Relaxed surfaces of TaMn3Pd12 (P4/mmm)

Miller indices refer to the conventional cell with roughly a = 3.9 Å, c = 15.7 Å. A slab's termination, or an adsorbate's site, needn't be the most stable one. Unless it was free, the lattice is the bulk crystal's, which may come from another functional.

A (114) slab (15 Mn, 60 Pd and 5 Ta atoms, net moment 73.2 μB), relaxed in r2SCAN:
80
Lattice="5.5315 0 0 0 19.155 0 0 0 24.0004" pbc="T T F"
Pd 0 14.348 7.42
Pd 1.373 2.39 7.504
Pd 4.159 2.39 7.504
Pd 0 4.757 7.486
Pd 1.383 7.172 7.496
Pd 4.149 7.172 7.496
Mn 0 9.545 7.527
Pd 2.766 9.563 7.545
Pd 1.384 12.031 7.463
Pd 4.148 12.031 7.463
Pd 1.415 16.706 7.478
Pd 4.117 16.706 7.478
Pd 2.766 19.128 7.506
Mn 0 0.009 7.577
Mn 2.766 4.781 7.576
Ta 2.766 14.412 7.684
Ta 0 12.761 9.62
Mn 0 3.187 9.728
Pd 1.376 5.569 9.745
Pd 4.155 5.569 9.745
Mn 2.766 7.92 9.703
Pd 2.766 12.77 9.739
Pd 1.369 15.126 9.738
Pd 4.162 15.126 9.738
Pd 0 17.539 9.736
Mn 2.766 17.593 9.729
Pd 1.382 0.8 9.755
Pd 4.149 0.8 9.755
Pd 2.766 3.174 9.758
Pd 0 7.991 9.754
Pd 1.38 10.42 9.765
Pd 4.151 10.42 9.765
Pd 0 1.591 12
Mn 2.766 1.591 12
Pd 1.384 3.978 12.001
Pd 4.148 3.978 12.001
Mn 0 6.329 11.954
Pd 2.766 6.388 11.999
Pd 1.378 8.814 12.025
Pd 4.154 8.814 12.025
Pd 0 11.168 12
Ta 2.766 11.168 12
Pd 1.378 13.522 11.976
Pd 4.154 13.522 11.976
Pd 2.766 15.948 12.001
Mn 0 16.007 12.046
Pd 1.384 18.358 11.999
Pd 4.148 18.358 11.999
Pd 2.766 0.007 14.243
Pd 1.382 2.381 14.245
Pd 4.149 2.381 14.245
Pd 1.38 11.916 14.236
Pd 4.151 11.916 14.236
Pd 0 14.345 14.247
Mn 2.766 4.743 14.272
Pd 0 4.797 14.264
Pd 1.369 7.21 14.262
Pd 4.162 7.21 14.262
Pd 2.766 9.567 14.261
Mn 2.766 14.416 14.297
Pd 1.376 16.767 14.255
Pd 4.155 16.767 14.255
Mn 0 19.149 14.272
Ta 0 9.575 14.38
Ta 2.766 7.924 16.316
Mn 0 3.172 16.423
Mn 2.766 17.555 16.424
Pd 1.373 0.791 16.496
Pd 4.159 0.791 16.496
Pd 2.766 3.208 16.495
Pd 1.415 5.63 16.522
Pd 4.117 5.63 16.522
Pd 1.384 10.305 16.538
Pd 4.148 10.305 16.538
Mn 0 12.791 16.473
Pd 2.766 12.773 16.455
Pd 1.383 15.164 16.504
Pd 4.149 15.164 16.504
Pd 0 17.579 16.515
Pd 0 7.988 16.58

A (001) slab (3 Mn, 12 Pd and 1 Ta atoms, net moment 14.4 μB), relaxed in r2SCAN with the first 8 atoms held:
16
Lattice="3.9114 0 0 0 3.9114 0 0 0 28.5535" pbc="T T F"
Mn 0 0 11.368
Pd 1.956 1.956 11.368
Pd 1.956 0 13.311
Pd 0 1.956 13.311
Mn 0 0 15.218
Pd 1.956 1.956 15.286
Pd 1.956 0 17.27
Pd 0 1.956 17.27
Pd 1.956 1.956 7.453
Mn 0 0 7.56
Pd 1.956 0 9.416
Pd 0 1.956 9.416
Ta 0 0 19.199
Pd 1.956 1.956 19.194
Pd 1.956 0 21.056
Pd 0 1.956 21.056

A (113) slab (15 Mn, 60 Pd and 5 Ta atoms, net moment 73.5 μB), relaxed in r2SCAN with the first 30 atoms held:
80
Lattice="5.5315 0 0 2.7658 17.7022 0 0 0 26.856" pbc="T T F"
Pd 2.766 17.259 11.139
Mn 5.532 17.319 11.171
Pd 4.149 14.858 11.43
Pd 6.914 14.858 11.43
Ta 2.766 12.517 11.753
Pd 5.532 12.517 11.753
Pd 4.149 10.175 12.077
Pd 6.914 10.175 12.077
Mn 5.532 7.714 12.336
Pd 2.766 7.775 12.368
Pd 1.383 5.382 12.664
Pd 4.149 5.382 12.664
Mn 2.766 3.017 12.975
Pd 5.532 3.017 12.975
Pd 1.383 0.653 13.286
Pd 4.149 0.653 13.286
Mn 2.766 16.023 13.614
Pd 5.532 15.962 13.582
Pd 4.149 13.562 13.874
Pd 6.914 13.562 13.874
Pd 2.766 11.22 14.197
Ta 5.532 11.22 14.197
Pd 4.149 8.879 14.52
Pd 6.914 8.879 14.52
Mn 2.766 6.418 14.779
Pd 5.532 6.479 14.812
Pd 1.383 4.086 15.107
Pd 4.149 4.086 15.107
Pd 2.766 1.721 15.418
Mn 5.532 1.721 15.418
Mn 5.532 10.238 7.617
Pd 2.766 10.272 7.638
Pd 1.381 7.916 7.799
Pd 4.151 7.916 7.799
Pd 5.532 5.55 8.096
Mn 2.766 5.577 8.187
Pd 1.372 3.213 8.409
Pd 4.159 3.213 8.409
Pd 2.766 0.83 8.737
Mn 5.532 0.875 8.789
Pd 4.185 16.142 9.011
Pd 6.878 16.142 9.011
Pd 2.766 13.81 9.273
Ta 5.532 13.867 9.478
Pd 4.169 11.549 9.567
Pd 6.894 11.549 9.567
Mn 2.766 8.988 9.902
Pd 5.532 9.08 9.947
Pd 1.375 6.668 10.238
Pd 4.157 6.668 10.238
Pd 2.766 4.294 10.542
Mn 5.532 4.301 10.515
Pd 1.382 1.946 10.852
Pd 4.15 1.946 10.852
Pd 4.141 17.053 15.716
Pd 6.922 17.053 15.716
Pd 2.766 14.657 16.024
Mn 5.532 14.742 16.077
Pd 4.146 12.249 16.317
Pd 6.917 12.249 16.317
Pd 5.532 9.924 16.64
Ta 2.766 9.942 16.763
Pd 1.4 7.571 16.93
Pd 4.131 7.571 16.93
Mn 5.532 5.132 17.267
Pd 2.766 5.153 17.262
Pd 1.371 2.773 17.548
Pd 4.161 2.773 17.548
Mn 2.766 0.407 17.774
Pd 5.532 0.438 17.853
Pd 4.148 15.754 18.164
Pd 6.915 15.754 18.164
Mn 2.766 13.401 18.428
Pd 5.532 13.38 18.412
Pd 4.15 10.955 18.805
Pd 6.913 10.955 18.805
Ta 5.532 8.549 18.872
Pd 2.766 8.679 19.144
Pd 1.347 6.362 19.342
Pd 4.184 6.362 19.342

A (100) slab (9 Mn, 36 Pd and 3 Ta atoms, net moment 43.5 μB), relaxed in r2SCAN with the first 16 atoms held:
48
Lattice="3.9114 0 0 0 15.6372 0 0 0 24.6785" pbc="T T F"
Ta 0 0 11.361
Pd 1.956 1.917 11.361
Mn 0 3.969 11.361
Pd 1.956 5.875 11.361
Mn 0 7.819 11.361
Pd 1.956 9.762 11.361
Mn 0 11.668 11.361
Pd 1.956 13.72 11.361
Pd 1.956 0 13.317
Pd 0 1.917 13.317
Pd 1.956 3.9 13.317
Pd 0 5.875 13.317
Pd 1.956 7.819 13.317
Pd 0 9.762 13.317
Pd 1.956 11.737 13.317
Pd 0 13.72 13.317
Pd 1.956 1.778 7.346
Pd 1.956 13.859 7.346
Pd 1.956 5.883 7.43
Pd 1.956 9.754 7.43
Mn 0 3.986 7.509
Mn 0 11.651 7.509
Ta 0 0 7.614
Mn 0 7.819 7.564
Pd 1.956 3.87 9.345
Pd 1.956 11.767 9.345
Pd 1.956 0 9.404
Pd 0 1.918 9.353
Pd 0 5.85 9.401
Pd 1.956 7.819 9.406
Pd 0 9.787 9.401
Pd 0 13.72 9.353
Pd 1.956 1.917 15.278
Mn 0 3.971 15.276
Pd 1.956 5.895 15.252
Mn 0 7.819 15.278
Pd 1.956 9.742 15.252
Mn 0 11.666 15.276
Pd 1.956 13.721 15.278
Ta 0 0 15.395
Pd 1.956 3.936 17.137
Pd 1.956 11.701 17.137
Pd 1.956 0 17.218
Pd 0 1.984 17.159
Pd 0 5.892 17.168
Pd 1.956 7.819 17.19
Pd 0 9.745 17.168
Pd 0 13.653 17.159
